Relaxed structures from a DFT study of SiCl2OC(CH3)(CHC(CH3)(O)) adsorbed on Si-terminated NiSi2(111)

They can include metastable forms and reference structures, such as a clean host or a free molecule. Learned potentials proposed many of the starting structures, and made any amorphous part.

A slab (C5Cl2H7Ni48O2Si97), relaxed in rev-vdW-DF2 with the first 72 atoms held:
161
Lattice="13.3188 0 0 -6.6594 11.5344 0 0 0 27.5" pbc="T T F"
Si 2.22 0 6
Si 8.879 0 6
Si -1.11 1.922 6
Si 5.549 1.922 6
Si 2.22 3.845 6
Si 8.879 3.845 6
Si -1.11 5.767 6
Si 5.55 5.767 6
Si -4.44 7.69 6
Si 2.22 7.69 6
Si -1.11 9.612 6
Si 5.55 9.612 6
Ni 4.44 0 6.785
Ni 11.099 0 6.785
Ni 1.11 1.922 6.785
Ni 7.769 1.922 6.785
Ni -2.22 3.845 6.785
Ni 4.44 3.845 6.785
Ni 1.11 5.767 6.785
Ni 7.769 5.767 6.785
Ni -2.22 7.69 6.785
Ni 4.44 7.69 6.785
Ni -5.549 9.612 6.785
Ni 1.11 9.612 6.785
Si 0 0 7.57
Si 6.659 0 7.57
Si 3.33 1.922 7.57
Si 9.989 1.922 7.57
Si 0 3.845 7.57
Si 6.659 3.845 7.57
Si -3.33 5.767 7.57
Si 3.33 5.767 7.57
Si 0 7.69 7.57
Si 6.659 7.69 7.57
Si -3.33 9.612 7.57
Si 3.33 9.612 7.57
Si 4.44 0 9.139
Si 11.099 0 9.139
Si 1.11 1.922 9.139
Si 7.769 1.922 9.139
Si -2.22 3.845 9.139
Si 4.44 3.845 9.139
Si 1.11 5.767 9.139
Si 7.769 5.767 9.139
Si -2.22 7.69 9.139
Si 4.44 7.69 9.139
Si -5.549 9.612 9.139
Si 1.11 9.612 9.139
Ni 0 0 9.924
Ni 6.659 0 9.924
Ni 3.33 1.922 9.924
Ni 9.989 1.922 9.924
Ni 0 3.845 9.924
Ni 6.659 3.845 9.924
Ni -3.33 5.767 9.924
Ni 3.33 5.767 9.924
Ni 0 7.69 9.924
Ni 6.659 7.69 9.924
Ni -3.33 9.612 9.924
Ni 3.33 9.612 9.924
Si 2.22 0 10.709
Si 8.879 0 10.709
Si -1.11 1.922 10.709
Si 5.549 1.922 10.709
Si 2.22 3.845 10.709
Si 8.879 3.845 10.709
Si -1.11 5.767 10.709
Si 5.55 5.767 10.709
Si -4.44 7.69 10.709
Si 2.22 7.69 10.709
Si -1.11 9.612 10.709
Si 5.55 9.612 10.709
Si 0.006 0.008 12.278
Si 3.335 1.93 12.288
Si 9.993 1.929 12.273
Si -0.008 3.857 12.277
Si 6.673 3.854 12.284
Si -3.326 5.782 12.277
Si 3.332 5.784 12.284
Si 0.005 7.702 12.278
Si 6.671 7.708 12.28
Si -3.32 9.626 12.274
Si 3.34 9.62 12.277
Si 0.015 11.533 12.279
Ni 2.203 3.86 13.049
Ni 2.224 0.004 13.064
Ni 8.894 0.004 13.069
Ni 5.571 1.914 13.051
Ni 12.205 1.924 13.062
Ni 8.896 3.852 13.065
Ni -1.112 5.784 13.067
Ni 5.562 5.789 13.052
Ni -4.426 7.708 13.062
Ni 2.221 7.706 13.066
Ni -1.105 9.618 13.075
Ni 5.555 9.622 13.073
Si 4.44 3.849 13.74
Si 1.108 1.925 13.837
Si 7.782 1.924 13.849
Si 7.779 5.779 13.826
Si 4.439 0.003 13.864
Si 11.104 0.002 13.865
Si -2.208 3.849 13.864
Si 1.108 5.781 13.85
Si -2.217 7.698 13.868
Si 4.437 7.695 13.86
Si -5.546 9.617 13.865
Si 1.113 9.617 13.868
Si -1.114 1.928 15.442
Si -1.108 5.781 15.449
Si -4.432 7.707 15.444
Si 2.218 -0.001 15.46
Si 8.888 0.003 15.45
Si 5.571 1.915 15.461
Si 2.214 3.861 15.46
Si 8.899 3.853 15.458
Si 5.556 5.773 15.463
Si 2.223 7.695 15.472
Si -1.107 9.63 15.458
Si 5.551 9.601 15.456
Ni 4.445 3.835 15.972
Ni 1.106 1.928 16.126
Ni 1.109 5.782 16.149
Ni 7.787 5.783 16.11
Ni 4.435 0.02 16.175
Ni 7.791 1.925 16.151
Ni -2.201 3.853 16.182
Ni -2.216 7.708 16.181
Ni 4.434 7.673 16.165
Ni -5.55 9.613 16.181
Ni 1.109 9.63 16.18
Ni 4.447 11.532 16.178
Si 0.014 0.018 16.889
Si 6.655 0.022 16.924
Si 9.992 1.929 16.907
Si 3.338 1.977 16.91
Si 0.033 3.852 16.912
Si 6.638 3.853 16.86
Si -3.335 5.779 16.898
Si 0.011 7.69 16.903
Si 6.656 7.679 16.912
Si -3.326 9.639 16.916
Si 3.338 9.6 16.903
Si 3.349 5.675 16.968
O 3.396 2.268 18.569
C 3.439 5.364 18.949
Si 6.125 4.172 19.131
C 2.478 2.968 19.31
O 4.795 5.086 19.336
H 2.092 7.034 19.317
H 3.829 7.469 19.331
H 1.003 1.417 19.358
C 2.47 4.316 19.421
C 3.099 6.7 19.616
H 1.664 4.71 20.046
C 1.543 2.077 20.059
Cl 7.62 5.278 20.053
Cl 6.06 2.391 20.18
H 0.816 2.649 20.649
H 2.123 1.426 20.733
H 3.121 6.578 20.711

A slab (C5Cl2H7Ni48O2Si97), relaxed in rev-vdW-DF2 with the first 72 atoms held:
161
Lattice="13.3188 0 0 -6.6594 11.5344 0 0 0 27.5" pbc="T T F"
Si 2.22 0 6
Si 8.879 0 6
Si -1.11 1.922 6
Si 5.549 1.922 6
Si 2.22 3.845 6
Si 8.879 3.845 6
Si -1.11 5.767 6
Si 5.55 5.767 6
Si -4.44 7.69 6
Si 2.22 7.69 6
Si -1.11 9.612 6
Si 5.55 9.612 6
Ni 4.44 0 6.785
Ni 11.099 0 6.785
Ni 1.11 1.922 6.785
Ni 7.769 1.922 6.785
Ni -2.22 3.845 6.785
Ni 4.44 3.845 6.785
Ni 1.11 5.767 6.785
Ni 7.769 5.767 6.785
Ni -2.22 7.69 6.785
Ni 4.44 7.69 6.785
Ni -5.549 9.612 6.785
Ni 1.11 9.612 6.785
Si 0 0 7.57
Si 6.659 0 7.57
Si 3.33 1.922 7.57
Si 9.989 1.922 7.57
Si 0 3.845 7.57
Si 6.659 3.845 7.57
Si -3.33 5.767 7.57
Si 3.33 5.767 7.57
Si 0 7.69 7.57
Si 6.659 7.69 7.57
Si -3.33 9.612 7.57
Si 3.33 9.612 7.57
Si 4.44 0 9.139
Si 11.099 0 9.139
Si 1.11 1.922 9.139
Si 7.769 1.922 9.139
Si -2.22 3.845 9.139
Si 4.44 3.845 9.139
Si 1.11 5.767 9.139
Si 7.769 5.767 9.139
Si -2.22 7.69 9.139
Si 4.44 7.69 9.139
Si -5.549 9.612 9.139
Si 1.11 9.612 9.139
Ni 0 0 9.924
Ni 6.659 0 9.924
Ni 3.33 1.922 9.924
Ni 9.989 1.922 9.924
Ni 0 3.845 9.924
Ni 6.659 3.845 9.924
Ni -3.33 5.767 9.924
Ni 3.33 5.767 9.924
Ni 0 7.69 9.924
Ni 6.659 7.69 9.924
Ni -3.33 9.612 9.924
Ni 3.33 9.612 9.924
Si 2.22 0 10.709
Si 8.879 0 10.709
Si -1.11 1.922 10.709
Si 5.549 1.922 10.709
Si 2.22 3.845 10.709
Si 8.879 3.845 10.709
Si -1.11 5.767 10.709
Si 5.55 5.767 10.709
Si -4.44 7.69 10.709
Si 2.22 7.69 10.709
Si -1.11 9.612 10.709
Si 5.55 9.612 10.709
Si 0.012 0.001 12.274
Si 6.665 0.006 12.279
Si 3.334 1.934 12.277
Si 9.997 1.934 12.284
Si 0.012 3.853 12.287
Si 6.648 3.854 12.281
Si -3.322 5.784 12.284
Si 3.328 5.785 12.28
Si 0.004 7.704 12.28
Si 6.665 7.703 12.278
Si -3.318 9.632 12.277
Si 3.34 9.629 12.274
Ni 8.867 3.859 13.045
Ni -4.43 7.716 13.049
Ni 2.226 0.015 13.07
Ni 8.886 0.009 13.063
Ni -1.089 1.914 13.05
Ni 5.546 1.92 13.059
Ni 2.235 3.854 13.073
Ni -1.099 5.78 13.064
Ni 5.541 5.784 13.053
Ni 2.223 7.717 13.057
Ni -1.104 9.618 13.078
Ni 5.556 9.617 13.07
Si 7.763 1.93 13.842
Si 11.097 3.842 13.782
Si 1.12 5.782 13.836
Si 7.766 5.787 13.804
Si 4.441 0.003 13.868
Si 11.103 0 13.866
Si 1.119 1.933 13.865
Si 4.458 3.849 13.877
Si -2.222 7.69 13.869
Si 4.436 7.696 13.861
Si -5.542 9.624 13.862
Si 1.114 9.626 13.868
Si 8.884 0.017 15.447
Si -1.1 1.909 15.447
Si -4.437 7.718 15.45
Si 2.218 7.709 15.441
Si 2.225 0.024 15.453
Si 5.539 1.916 15.458
Si 2.259 3.86 15.472
Si 8.864 3.859 15.453
Si -1.111 5.758 15.477
Si 5.543 5.793 15.453
Si -1.113 9.595 15.463
Si 5.557 9.619 15.456
Ni 11.085 3.812 16.03
Ni 7.758 1.932 16.134
Ni 1.133 5.788 16.121
Ni 7.766 5.813 16.061
Ni 11.099 0.001 16.18
Ni 1.127 1.948 16.171
Ni 4.486 3.854 16.19
Ni -2.232 7.66 16.18
Ni 4.429 7.709 16.171
Ni -5.547 9.647 16.173
Ni 1.106 9.627 16.181
Ni -2.225 11.523 16.181
Si 0.006 0.032 16.912
Si 6.666 0.028 16.891
Si 3.344 1.944 16.933
Si 9.979 1.973 16.923
Si -0.026 3.877 16.879
Si 3.34 5.77 16.92
Si -0.004 7.68 16.919
Si 6.675 7.683 16.903
Si -3.326 9.593 16.897
Si 3.33 9.627 16.893
Si 6.716 3.892 16.963
Si 9.962 5.669 16.959
O 7.038 4.132 18.606
C 9.976 5.292 18.924
Si -0.656 4.248 19.108
C 8.055 3.545 19.322
O -1.939 5.257 19.301
H -3.429 7.428 19.34
H 7.22 1.577 19.368
C 9.322 4.016 19.384
H 8.307 6.585 19.406
C 9.377 6.502 19.644
Cl -0.963 2.387 20.002
H 9.974 3.42 20.025
C 7.605 2.335 20.073
Cl 0.832 5.175 20.203
H 8.416 1.893 20.664
H 6.771 2.603 20.742
H 9.49 6.374 20.731

A slab (C5Cl2H7Ni48O2Si97), relaxed in rev-vdW-DF2 with the first 72 atoms held:
161
Lattice="13.3188 0 0 -6.6594 11.5344 0 0 0 27.5" pbc="T T F"
Si 2.22 0 6
Si 8.879 0 6
Si -1.11 1.922 6
Si 5.549 1.922 6
Si 2.22 3.845 6
Si 8.879 3.845 6
Si -1.11 5.767 6
Si 5.55 5.767 6
Si -4.44 7.69 6
Si 2.22 7.69 6
Si -1.11 9.612 6
Si 5.55 9.612 6
Ni 4.44 0 6.785
Ni 11.099 0 6.785
Ni 1.11 1.922 6.785
Ni 7.769 1.922 6.785
Ni -2.22 3.845 6.785
Ni 4.44 3.845 6.785
Ni 1.11 5.767 6.785
Ni 7.769 5.767 6.785
Ni -2.22 7.69 6.785
Ni 4.44 7.69 6.785
Ni -5.549 9.612 6.785
Ni 1.11 9.612 6.785
Si 0 0 7.57
Si 6.659 0 7.57
Si 3.33 1.922 7.57
Si 9.989 1.922 7.57
Si 0 3.845 7.57
Si 6.659 3.845 7.57
Si -3.33 5.767 7.57
Si 3.33 5.767 7.57
Si 0 7.69 7.57
Si 6.659 7.69 7.57
Si -3.33 9.612 7.57
Si 3.33 9.612 7.57
Si 4.44 0 9.139
Si 11.099 0 9.139
Si 1.11 1.922 9.139
Si 7.769 1.922 9.139
Si -2.22 3.845 9.139
Si 4.44 3.845 9.139
Si 1.11 5.767 9.139
Si 7.769 5.767 9.139
Si -2.22 7.69 9.139
Si 4.44 7.69 9.139
Si -5.549 9.612 9.139
Si 1.11 9.612 9.139
Ni 0 0 9.924
Ni 6.659 0 9.924
Ni 3.33 1.922 9.924
Ni 9.989 1.922 9.924
Ni 0 3.845 9.924
Ni 6.659 3.845 9.924
Ni -3.33 5.767 9.924
Ni 3.33 5.767 9.924
Ni 0 7.69 9.924
Ni 6.659 7.69 9.924
Ni -3.33 9.612 9.924
Ni 3.33 9.612 9.924
Si 2.22 0 10.709
Si 8.879 0 10.709
Si -1.11 1.922 10.709
Si 5.549 1.922 10.709
Si 2.22 3.845 10.709
Si 8.879 3.845 10.709
Si -1.11 5.767 10.709
Si 5.55 5.767 10.709
Si -4.44 7.69 10.709
Si 2.22 7.69 10.709
Si -1.11 9.612 10.709
Si 5.55 9.612 10.709
Si -0.001 0.013 12.276
Si 6.668 0.004 12.284
Si 3.328 1.93 12.285
Si 10 1.936 12.283
Si -0.001 3.856 12.273
Si 6.672 3.859 12.288
Si -3.321 5.787 12.275
Si 3.339 5.777 12.281
Si 0.01 7.696 12.278
Si 6.672 7.71 12.273
Si -3.325 9.622 12.288
Si 3.338 9.619 12.275
Ni 5.568 5.794 13.046
Ni 2.207 0.01 13.059
Ni 8.892 0.004 13.056
Ni -1.099 1.936 13.076
Ni 5.554 1.925 13.059
Ni 2.208 3.853 13.052
Ni 8.896 3.868 13.051
Ni -1.105 5.774 13.065
Ni -4.438 7.696 13.076
Ni 2.229 7.696 13.064
Ni -1.098 9.612 13.068
Ni 5.551 9.622 13.066
Si 4.431 0 13.816
Si 7.779 1.937 13.815
Si 4.44 3.863 13.786
Si 11.108 0.007 13.86
Si 1.116 1.93 13.879
Si -2.216 3.853 13.867
Si 1.11 5.771 13.862
Si 7.772 5.769 13.878
Si -2.219 7.689 13.863
Si 4.447 7.695 13.862
Si -5.551 9.618 13.865
Si 1.12 9.614 13.851
Si 8.907 0.01 15.447
Si 8.906 3.858 15.449
Si -1.105 5.779 15.448
Si 5.559 5.786 15.445
Si 2.231 7.699 15.447
Si 5.553 9.625 15.447
Si 2.216 0.009 15.468
Si -1.09 1.936 15.461
Si 5.547 1.931 15.477
Si 2.215 3.854 15.458
Si -4.439 7.687 15.462
Si -1.106 9.616 15.468
Ni 4.431 3.878 16.032
Ni 7.792 1.942 16.085
Ni 1.125 9.624 16.148
Ni -2.235 11.531 16.085
Ni 11.119 0.016 16.175
Ni 1.139 1.933 16.19
Ni -2.197 3.856 16.18
Ni 7.766 5.746 16.191
Ni 1.108 5.788 16.174
Ni -2.221 7.687 16.174
Ni 4.446 7.709 16.174
Ni 7.764 9.607 16.174
Si 0.015 0.014 16.906
Si 6.664 0.038 16.876
Si 9.966 1.937 16.912
Si 0.022 3.851 16.907
Si 3.351 5.746 16.893
Si 9.985 5.771 16.913
Si 0.007 7.712 16.904
Si 6.666 7.685 16.898
Si -3.317 9.644 16.917
Si 3.327 9.626 16.906
Si 3.421 1.955 17.009
Si 6.618 3.789 16.961
O 6.293 3.443 18.59
C 3.717 1.967 19.018
Si 6.064 0.191 19.134
H 5.851 6.035 19.218
H 2.103 0.529 19.288
O 4.676 0.976 19.411
H 1.593 2.234 19.419
C 5.278 3.974 19.352
C 4.107 3.325 19.517
C 2.399 1.524 19.653
Cl -0.933 9.796 19.84
C 5.614 5.281 19.989
H 3.364 3.826 20.144
Cl 7.59 0.945 20.31
H 6.513 5.174 20.616
H 4.786 5.654 20.605
H 2.528 1.47 20.746

A slab (C5Cl2H7Ni48O2Si97), relaxed in rev-vdW-DF2 with the first 72 atoms held:
161
Lattice="13.3188 0 0 -6.6594 11.5344 0 0 0 27.5" pbc="T T F"
Si 2.22 0 6
Si 8.879 0 6
Si -1.11 1.922 6
Si 5.549 1.922 6
Si 2.22 3.845 6
Si 8.879 3.845 6
Si -1.11 5.767 6
Si 5.55 5.767 6
Si -4.44 7.69 6
Si 2.22 7.69 6
Si -1.11 9.612 6
Si 5.55 9.612 6
Ni 4.44 0 6.785
Ni 11.099 0 6.785
Ni 1.11 1.922 6.785
Ni 7.769 1.922 6.785
Ni -2.22 3.845 6.785
Ni 4.44 3.845 6.785
Ni 1.11 5.767 6.785
Ni 7.769 5.767 6.785
Ni -2.22 7.69 6.785
Ni 4.44 7.69 6.785
Ni -5.549 9.612 6.785
Ni 1.11 9.612 6.785
Si 0 0 7.57
Si 6.659 0 7.57
Si 3.33 1.922 7.57
Si 9.989 1.922 7.57
Si 0 3.845 7.57
Si 6.659 3.845 7.57
Si -3.33 5.767 7.57
Si 3.33 5.767 7.57
Si 0 7.69 7.57
Si 6.659 7.69 7.57
Si -3.33 9.612 7.57
Si 3.33 9.612 7.57
Si 4.44 0 9.139
Si 11.099 0 9.139
Si 1.11 1.922 9.139
Si 7.769 1.922 9.139
Si -2.22 3.845 9.139
Si 4.44 3.845 9.139
Si 1.11 5.767 9.139
Si 7.769 5.767 9.139
Si -2.22 7.69 9.139
Si 4.44 7.69 9.139
Si -5.549 9.612 9.139
Si 1.11 9.612 9.139
Ni 0 0 9.924
Ni 6.659 0 9.924
Ni 3.33 1.922 9.924
Ni 9.989 1.922 9.924
Ni 0 3.845 9.924
Ni 6.659 3.845 9.924
Ni -3.33 5.767 9.924
Ni 3.33 5.767 9.924
Ni 0 7.69 9.924
Ni 6.659 7.69 9.924
Ni -3.33 9.612 9.924
Ni 3.33 9.612 9.924
Si 2.22 0 10.709
Si 8.879 0 10.709
Si -1.11 1.922 10.709
Si 5.549 1.922 10.709
Si 2.22 3.845 10.709
Si 8.879 3.845 10.709
Si -1.11 5.767 10.709
Si 5.55 5.767 10.709
Si -4.44 7.69 10.709
Si 2.22 7.69 10.709
Si -1.11 9.612 10.709
Si 5.55 9.612 10.709
Si -0.003 0.01 12.269
Si 6.665 0.008 12.283
Si 3.329 1.935 12.285
Si 10.005 1.948 12.278
Si 0.005 3.86 12.278
Si 6.669 3.861 12.281
Si -3.319 5.789 12.279
Si 3.339 5.776 12.282
Si 0.01 7.694 12.28
Si 6.661 7.696 12.276
Si -3.333 9.615 12.289
Si 3.34 9.616 12.279
Ni 8.9 0.017 13.027
Ni 8.891 3.878 13.048
Ni 2.202 0.007 13.055
Ni -1.097 1.935 13.069
Ni 5.554 1.935 13.059
Ni 2.216 3.861 13.075
Ni -1.097 5.777 13.071
Ni 5.562 5.773 13.065
Ni 2.226 7.691 13.067
Ni 8.866 7.69 13.082
Ni -1.103 9.609 13.061
Ni 5.557 9.618 13.065
Si 4.432 0.004 13.81
Si 11.109 0.005 13.848
Si 7.785 1.941 13.787
Si 1.124 9.63 13.807
Si 1.113 1.932 13.871
Si -2.218 3.856 13.859
Si 4.441 3.853 13.857
Si 1.109 5.781 13.888
Si 7.762 5.76 13.908
Si -2.227 7.692 13.85
Si 4.447 7.686 13.86
Si 7.765 9.614 13.869
Si 2.206 0 15.434
Si 8.917 0.015 15.414
Si 5.552 9.617 15.447
Si -1.099 1.94 15.451
Si 5.56 1.933 15.467
Si 2.211 3.875 15.461
Si 8.898 3.861 15.451
Si -1.114 5.779 15.471
Si 5.543 5.772 15.47
Si 2.224 7.71 15.469
Si 8.854 7.667 15.472
Si -1.105 9.607 15.467
Ni 7.81 1.93 16.036
Ni -2.248 7.686 16.143
Ni 1.138 9.657 16.072
Ni -2.233 11.531 16.084
Ni 11.126 0.012 16.155
Ni 1.12 1.939 16.186
Ni -2.205 3.855 16.168
Ni 4.433 3.855 16.157
Ni 7.74 5.721 16.241
Ni 1.098 5.813 16.209
Ni 4.445 7.702 16.168
Ni 7.763 9.605 16.183
Si 0.004 0.009 16.899
Si 6.667 0.048 16.878
Si 3.365 1.906 16.893
Si 9.977 1.932 16.878
Si 0.005 3.875 16.918
Si 3.33 5.778 16.918
Si 9.982 5.767 16.931
Si 6.648 7.675 16.922
Si -0.02 7.789 16.949
Si -3.321 9.631 16.899
Si 3.313 9.635 16.896
Si 6.642 3.735 17.028
O 6.635 3.197 18.64
C 6.604 0.082 18.848
H 2.082 11.165 19.034
Si -0.117 8.733 19.125
O -0.58 10.312 19.235
C 5.624 1.112 19.349
H 8.297 1.344 19.305
C 5.66 2.467 19.298
H 4.215 4.054 19.361
C 7.984 0.304 19.464
H 4.791 0.683 19.912
C 4.7 3.337 20.046
Cl 1.712 8.399 20.063
Cl -1.55 7.773 20.268
H 7.925 0.115 20.547
H 3.927 2.748 20.555
H 5.251 3.928 20.794
